Relaxed structures from a DFT study of aniline adsorbed on hydroxylated anatase TiO2(001), with 4.7 terminal OH per nm²

They can include metastable forms and reference structures, such as a clean host or a free molecule. Learned potentials proposed many of the starting structures, and made any amorphous part.

A slab (C6H19NO78Ti36), relaxed in r2SCAN+rVV10 with the first 63 atoms held:
140
Lattice="11.3252 0 0 0 11.3252 0 0 0 33" pbc="T T F"
H 8.209 0.358 5
H 1.219 0.565 5.51
H 5.074 3.08 5.616
O 7.602 0.597 5.709
H 11.316 2.146 5.725
O 0.296 0.587 5.818
O 3.492 0.589 5.821
H 3.692 1.567 5.768
H 7.426 2.144 5.76
O 11.254 3.138 5.788
O 4.137 3.077 5.883
O 7.269 3.125 5.881
O 0.017 5.879 6.621
O 3.733 5.895 6.627
O 7.56 5.909 6.598
O 11.28 9.149 6.622
O 3.805 9.166 6.598
O 7.571 9.197 6.658
Ti 11.31 4.165 7.205
Ti 3.755 10.856 7.22
Ti 7.536 10.867 7.233
Ti 3.772 4.221 7.28
Ti 7.527 4.213 7.252
Ti 11.322 10.812 7.269
Ti -0.001 7.499 7.414
Ti 3.772 7.538 7.405
Ti 7.549 7.511 7.417
O 9.453 11.131 7.65
O 5.666 11.151 7.643
O 1.909 3.917 7.657
O 9.411 4.004 7.693
O 5.644 4.198 7.778
O 5.663 7.532 7.775
O 9.434 7.519 7.785
O 1.884 7.566 7.78
O 1.871 10.9 7.752
O 3.765 3.738 9.233
O 7.541 3.722 9.218
O 11.323 3.737 9.187
O 7.551 11.246 9.197
O 11.315 11.25 9.237
O 3.781 11.277 9.204
O 3.774 7.502 9.328
O 7.546 7.479 9.333
O 11.324 7.494 9.337
Ti 1.874 3.714 9.639
Ti 9.431 3.734 9.633
Ti 5.655 11.305 9.639
Ti 9.438 11.298 9.65
Ti 5.659 3.75 9.663
Ti 1.887 7.501 9.727
Ti 5.658 7.518 9.728
Ti 9.437 7.51 9.728
Ti 1.89 11.271 9.658
O 1.877 1.839 10.058
O 5.665 1.846 10.059
O 9.434 1.844 10.06
O 1.883 5.615 10.093
O 5.657 5.631 10.125
O 9.435 5.617 10.103
O 1.894 9.389 10.119
O 5.66 9.404 10.093
O 9.427 9.398 10.096
O 5.633 11.285 11.612
O 9.451 11.295 11.639
O 1.923 3.721 11.652
O 5.674 3.721 11.694
O 9.38 3.722 11.663
O 1.865 7.509 11.681
O 5.657 7.523 11.697
O 9.448 7.505 11.696
O 1.869 11.297 11.665
Ti 5.641 9.411 12.034
Ti 9.461 9.411 12.041
Ti 5.648 1.831 12.078
Ti 1.896 1.869 12.089
Ti 9.421 1.864 12.078
Ti 1.898 5.606 12.086
Ti 5.676 5.594 12.116
Ti 9.434 5.592 12.118
Ti 1.835 9.412 12.058
O 3.748 9.411 12.446
O 7.542 9.411 12.422
O 3.765 1.813 12.528
O 7.542 1.767 12.485
O 11.316 1.867 12.496
O 0.003 5.537 12.499
O 3.8 5.645 12.509
O 11.31 9.398 12.464
O 7.543 5.657 12.565
O 5.673 1.531 14.003
O 1.918 5.878 13.987
O 1.855 9.394 14.026
O 9.43 9.421 13.996
O 5.649 9.465 13.991
O 9.398 1.793 14.07
O 1.887 1.883 14.098
O 5.647 5.744 14.122
O 9.451 5.711 14.074
Ti 3.737 9.428 14.345
Ti 7.528 9.395 14.321
Ti 7.55 1.394 14.455
Ti 3.784 1.461 14.524
Ti 0.019 1.572 14.451
Ti 0.028 5.94 14.473
Ti 3.789 6.068 14.48
Ti 11.289 9.394 14.46
Ti 7.567 6.031 14.557
O 11.322 7.63 14.95
O 0.038 11.223 14.872
O 3.805 7.754 15.079
O 7.57 7.756 15.108
O 3.715 11.093 15.106
O 7.611 11.057 15.115
O 7.295 2.484 15.935
O 3.449 4.988 15.947
O 4.042 2.474 15.967
H 3.869 3.457 16.031
O 0.317 5.017 15.99
O 7.605 5.06 16.028
O 11.131 2.495 16.076
H 0.17 4.039 16.111
H 7.564 4.068 16.067
H 6.372 2.463 16.243
H 2.498 4.97 16.164
H 10.242 2.513 16.449
N 10.69 9.451 16.664
H 10.174 10.305 16.847
H 10.117 8.637 16.856
C 0.625 9.409 17.343
H 0.86 0.223 17.351
H 0.668 7.257 17.441
C 1.203 8.177 17.648
C 1.311 10.594 17.597
C 2.587 10.542 18.141
C 2.479 8.14 18.19
H 3.125 0.141 18.316
H 2.935 7.182 18.409
C 3.178 9.318 18.431
H 4.179 9.281 18.843

A slab (C6H19NO78Ti36), relaxed in r2SCAN+rVV10 with the first 63 atoms held:
140
Lattice="11.3252 0 0 0 11.3252 0 0 0 33" pbc="T T F"
H 8.209 0.358 5
H 1.219 0.565 5.51
H 5.074 3.08 5.616
O 7.602 0.597 5.709
H 11.316 2.146 5.725
O 0.296 0.587 5.818
O 3.492 0.589 5.821
H 3.692 1.567 5.768
H 7.426 2.144 5.76
O 11.254 3.138 5.788
O 4.137 3.077 5.883
O 7.269 3.125 5.881
O 0.017 5.879 6.621
O 3.733 5.895 6.627
O 7.56 5.909 6.598
O 11.28 9.149 6.622
O 3.805 9.166 6.598
O 7.571 9.197 6.658
Ti 11.31 4.165 7.205
Ti 3.755 10.856 7.22
Ti 7.536 10.867 7.233
Ti 3.772 4.221 7.28
Ti 7.527 4.213 7.252
Ti 11.322 10.812 7.269
Ti -0.001 7.499 7.414
Ti 3.772 7.538 7.405
Ti 7.549 7.511 7.417
O 9.453 11.131 7.65
O 5.666 11.151 7.643
O 1.909 3.917 7.657
O 9.411 4.004 7.693
O 5.644 4.198 7.778
O 5.663 7.532 7.775
O 9.434 7.519 7.785
O 1.884 7.566 7.78
O 1.871 10.9 7.752
O 3.765 3.738 9.233
O 7.541 3.722 9.218
O 11.323 3.737 9.187
O 7.551 11.246 9.197
O 11.315 11.25 9.237
O 3.781 11.277 9.204
O 3.774 7.502 9.328
O 7.546 7.479 9.333
O 11.324 7.494 9.337
Ti 1.874 3.714 9.639
Ti 9.431 3.734 9.633
Ti 5.655 11.305 9.639
Ti 9.438 11.298 9.65
Ti 5.659 3.75 9.663
Ti 1.887 7.501 9.727
Ti 5.658 7.518 9.728
Ti 9.437 7.51 9.728
Ti 1.89 11.271 9.658
O 1.877 1.839 10.058
O 5.665 1.846 10.059
O 9.434 1.844 10.06
O 1.883 5.615 10.093
O 5.657 5.631 10.125
O 9.435 5.617 10.103
O 1.894 9.389 10.119
O 5.66 9.404 10.093
O 9.427 9.398 10.096
O 5.631 11.284 11.611
O 9.451 11.295 11.64
O 1.912 3.723 11.657
O 5.654 3.72 11.693
O 9.372 3.723 11.658
O 1.867 7.511 11.674
O 5.656 7.523 11.699
O 9.446 7.504 11.698
O 1.867 11.296 11.665
Ti 5.66 9.41 12.035
Ti 9.473 9.411 12.047
Ti 5.635 1.829 12.079
Ti 1.883 1.869 12.09
Ti 9.405 1.865 12.077
Ti 1.883 5.612 12.085
Ti 5.663 5.591 12.117
Ti 9.419 5.589 12.117
Ti 1.847 9.413 12.053
O 3.761 9.41 12.443
O 7.556 9.413 12.429
O 3.751 1.808 12.532
O 7.526 1.772 12.48
O 11.305 1.869 12.492
O 11.317 5.54 12.5
O 3.782 5.643 12.515
O 0.003 9.394 12.465
O 7.528 5.647 12.557
O 5.654 1.523 14.003
O 1.896 5.966 13.978
O 1.871 9.379 14.027
O 9.449 9.423 14
O 5.664 9.473 13.991
O 1.87 1.849 14.1
O 9.381 1.825 14.061
O 5.627 5.737 14.121
O 9.435 5.681 14.072
Ti 3.78 9.425 14.339
Ti 7.57 9.398 14.331
Ti 11.314 1.573 14.445
Ti 3.769 1.444 14.524
Ti 7.536 1.408 14.457
Ti 0.002 5.958 14.47
Ti 3.77 6.081 14.475
Ti 0.011 9.396 14.463
Ti 7.549 6.014 14.553
O 11.27 11.225 14.864
O 11.211 7.641 14.982
O 7.539 7.735 15.071
O 3.802 7.767 15.11
O 3.687 11.073 15.137
O 7.594 11.073 15.09
O 7.271 2.492 15.941
O 3.397 4.971 15.905
O 4.017 2.473 15.953
H 3.834 3.455 16.007
O 0.332 5.012 15.96
O 7.584 5.074 16.05
O 11.116 2.516 16.06
H 0.153 4.036 16.085
H 7.543 4.084 16.091
H 2.442 4.947 16.11
H 6.35 2.463 16.252
H 10.229 2.493 16.44
N 0.498 9.476 16.704
H 0.897 8.576 16.948
H 1.161 10.22 16.89
H 9.911 7.667 17.153
C 10.561 9.71 17.341
C 9.646 8.668 17.472
H 10.94 0.479 17.636
C 10.22 11 17.74
C 8.383 8.93 17.99
H 7.673 8.116 18.075
C 8.956 11.249 18.253
C 8.031 10.217 18.375
H 8.688 0.929 18.556
H 7.041 10.417 18.767

A slab (C6H19NO78Ti36), relaxed in r2SCAN+rVV10 with the first 63 atoms held:
140
Lattice="11.3252 0 0 0 11.3252 0 0 0 33" pbc="T T F"
H 8.209 0.358 5
H 1.219 0.565 5.51
H 5.074 3.08 5.616
O 7.602 0.597 5.709
H 11.316 2.146 5.725
O 0.296 0.587 5.818
O 3.492 0.589 5.821
H 3.692 1.567 5.768
H 7.426 2.144 5.76
O 11.254 3.138 5.788
O 4.137 3.077 5.883
O 7.269 3.125 5.881
O 0.017 5.879 6.621
O 3.733 5.895 6.627
O 7.56 5.909 6.598
O 11.28 9.149 6.622
O 3.805 9.166 6.598
O 7.571 9.197 6.658
Ti 11.31 4.165 7.205
Ti 3.755 10.856 7.22
Ti 7.536 10.867 7.233
Ti 3.772 4.221 7.28
Ti 7.527 4.213 7.252
Ti 11.322 10.812 7.269
Ti -0.001 7.499 7.414
Ti 3.772 7.538 7.405
Ti 7.549 7.511 7.417
O 9.453 11.131 7.65
O 5.666 11.151 7.643
O 1.909 3.917 7.657
O 9.411 4.004 7.693
O 5.644 4.198 7.778
O 5.663 7.532 7.775
O 9.434 7.519 7.785
O 1.884 7.566 7.78
O 1.871 10.9 7.752
O 3.765 3.738 9.233
O 7.541 3.722 9.218
O 11.323 3.737 9.187
O 7.551 11.246 9.197
O 11.315 11.25 9.237
O 3.781 11.277 9.204
O 3.774 7.502 9.328
O 7.546 7.479 9.333
O 11.324 7.494 9.337
Ti 1.874 3.714 9.639
Ti 9.431 3.734 9.633
Ti 5.655 11.305 9.639
Ti 9.438 11.298 9.65
Ti 5.659 3.75 9.663
Ti 1.887 7.501 9.727
Ti 5.658 7.518 9.728
Ti 9.437 7.51 9.728
Ti 1.89 11.271 9.658
O 1.877 1.839 10.058
O 5.665 1.846 10.059
O 9.434 1.844 10.06
O 1.883 5.615 10.093
O 5.657 5.631 10.125
O 9.435 5.617 10.103
O 1.894 9.389 10.119
O 5.66 9.404 10.093
O 9.427 9.398 10.096
O 5.652 11.286 11.612
O 9.444 11.293 11.636
O 1.888 3.722 11.669
O 5.671 3.724 11.693
O 9.419 3.724 11.678
O 1.881 7.513 11.67
O 5.655 7.516 11.697
O 9.444 7.507 11.689
O 1.88 11.294 11.657
Ti 1.879 9.413 12.043
Ti 5.654 9.41 12.03
Ti 9.441 9.412 12.03
Ti 5.654 1.835 12.08
Ti 1.89 1.861 12.105
Ti 9.433 1.861 12.095
Ti 1.882 5.611 12.093
Ti 5.668 5.593 12.124
Ti 9.441 5.596 12.126
O 3.767 9.414 12.435
O 7.547 9.395 12.417
O 11.322 9.397 12.442
O 3.771 1.83 12.529
O 7.55 1.803 12.502
O 11.317 1.836 12.54
O 0.001 5.584 12.534
O 3.781 5.619 12.529
O 7.543 5.628 12.577
O 5.673 1.494 13.993
O 1.899 6.037 13.983
O 1.881 9.411 14
O 5.66 9.441 13.978
O 9.433 9.427 13.979
O 1.896 1.721 14.084
O 9.402 1.68 14.084
O 5.634 5.784 14.118
O 9.456 5.838 14.073
Ti 7.546 9.377 14.33
Ti 3.768 9.423 14.353
Ti 11.316 9.417 14.366
Ti 3.789 1.421 14.521
Ti 7.544 1.372 14.468
Ti 0.012 1.463 14.51
Ti 0.018 6.084 14.51
Ti 3.771 6.096 14.482
Ti 7.561 6.035 14.555
O 3.808 7.774 15.128
O 7.544 7.753 15.133
O 11.3 7.775 15.129
O 7.561 11.035 15.114
O 11.323 11.108 15.078
O 3.751 11.058 15.153
O 4.054 2.476 15.93
O 3.398 4.963 15.892
O 0.285 5.05 15.929
O 7.239 2.43 15.972
O 11.25 2.545 15.959
H 3.841 3.452 15.985
H 7.558 4.018 16.039
H 0.134 4.053 15.979
O 7.611 5.008 15.984
H 2.45 4.959 16.123
H 6.289 2.457 16.191
H 10.613 2.307 16.723
H 9.336 8.539 17.36
H 8.37 10.818 17.465
C 9.96 9.379 17.649
C 9.412 10.654 17.715
H 8.73 1.795 17.76
H 0.4 8.179 17.889
N 9.722 1.74 17.967
C 11.303 9.174 17.952
C 10.216 0.41 18.062
C 0.767 10.254 18.333
C 0.232 0.207 18.383
H 0.86 1.057 18.629
H 1.813 10.105 18.572
H 9.945 2.314 18.77

A slab (C6H19NO78Ti36), relaxed in r2SCAN+rVV10 with the first 63 atoms held:
140
Lattice="11.3252 0 0 0 11.3252 0 0 0 33" pbc="T T F"
H 8.209 0.358 5
H 1.219 0.565 5.51
H 5.074 3.08 5.616
O 7.602 0.597 5.709
H 11.316 2.146 5.725
O 0.296 0.587 5.818
O 3.492 0.589 5.821
H 3.692 1.567 5.768
H 7.426 2.144 5.76
O 11.254 3.138 5.788
O 4.137 3.077 5.883
O 7.269 3.125 5.881
O 0.017 5.879 6.621
O 3.733 5.895 6.627
O 7.56 5.909 6.598
O 11.28 9.149 6.622
O 3.805 9.166 6.598
O 7.571 9.197 6.658
Ti 11.31 4.165 7.205
Ti 3.755 10.856 7.22
Ti 7.536 10.867 7.233
Ti 3.772 4.221 7.28
Ti 7.527 4.213 7.252
Ti 11.322 10.812 7.269
Ti -0.001 7.499 7.414
Ti 3.772 7.538 7.405
Ti 7.549 7.511 7.417
O 9.453 11.131 7.65
O 5.666 11.151 7.643
O 1.909 3.917 7.657
O 9.411 4.004 7.693
O 5.644 4.198 7.778
O 5.663 7.532 7.775
O 9.434 7.519 7.785
O 1.884 7.566 7.78
O 1.871 10.9 7.752
O 3.765 3.738 9.233
O 7.541 3.722 9.218
O 11.323 3.737 9.187
O 7.551 11.246 9.197
O 11.315 11.25 9.237
O 3.781 11.277 9.204
O 3.774 7.502 9.328
O 7.546 7.479 9.333
O 11.324 7.494 9.337
Ti 1.874 3.714 9.639
Ti 9.431 3.734 9.633
Ti 5.655 11.305 9.639
Ti 9.438 11.298 9.65
Ti 5.659 3.75 9.663
Ti 1.887 7.501 9.727
Ti 5.658 7.518 9.728
Ti 9.437 7.51 9.728
Ti 1.89 11.271 9.658
O 1.877 1.839 10.058
O 5.665 1.846 10.059
O 9.434 1.844 10.06
O 1.883 5.615 10.093
O 5.657 5.631 10.125
O 9.435 5.617 10.103
O 1.894 9.389 10.119
O 5.66 9.404 10.093
O 9.427 9.398 10.096
O 5.635 11.284 11.61
O 9.453 11.295 11.641
O 1.912 3.724 11.658
O 5.657 3.72 11.694
O 9.373 3.724 11.659
O 1.872 7.511 11.672
O 5.655 7.522 11.699
O 9.448 7.504 11.698
O 1.868 11.296 11.665
Ti 5.665 9.41 12.035
Ti 9.476 9.412 12.048
Ti 5.637 1.828 12.078
Ti 1.883 1.869 12.091
Ti 9.407 1.867 12.077
Ti 1.883 5.613 12.085
Ti 5.664 5.591 12.118
Ti 9.419 5.59 12.117
Ti 1.852 9.413 12.052
O 3.766 9.411 12.443
O 7.559 9.411 12.431
O 3.753 1.81 12.531
O 7.528 1.774 12.482
O 11.306 1.872 12.492
O 11.318 5.54 12.503
O 3.781 5.637 12.519
O 0.007 9.389 12.466
O 7.528 5.648 12.559
O 5.655 1.508 13.999
O 1.895 5.988 13.977
O 1.875 9.376 14.025
O 9.452 9.422 13.998
O 5.668 9.475 13.993
O 1.872 1.844 14.098
O 9.382 1.828 14.064
O 9.435 5.694 14.071
O 5.627 5.751 14.121
Ti 3.786 9.426 14.341
Ti 7.576 9.401 14.335
Ti 11.314 1.571 14.446
Ti 3.771 1.441 14.521
Ti 7.537 1.41 14.459
Ti 0 5.966 14.471
Ti 3.768 6.087 14.475
Ti 0.019 9.393 14.463
Ti 7.549 6.023 14.556
O 11.263 11.223 14.861
O 11.202 7.647 15.001
O 7.546 7.743 15.087
O 3.804 7.772 15.117
O 3.683 11.072 15.142
O 7.602 11.076 15.095
O 4.027 2.477 15.945
O 7.248 2.498 15.932
O 0.334 5.001 15.945
O 3.39 4.97 15.897
H 3.835 3.458 15.999
O 7.583 5.071 16.041
O 11.141 2.509 16.066
H 0.144 4.027 16.076
H 7.536 4.08 16.082
H 2.433 4.942 16.097
H 6.32 2.476 16.226
H 10.284 2.421 16.501
N 0.562 9.488 16.695
H 0.903 8.565 16.938
H 1.282 10.185 16.852
H 9.802 7.87 17.084
C 10.665 9.822 17.362
C 9.645 8.876 17.453
H 11.263 0.521 17.753
C 10.463 11.119 17.827
C 8.419 9.243 17.995
H 7.629 8.504 18.054
C 9.233 0.149 18.362
C 8.205 10.541 18.442
H 9.077 1.16 18.721
H 7.243 10.825 18.85
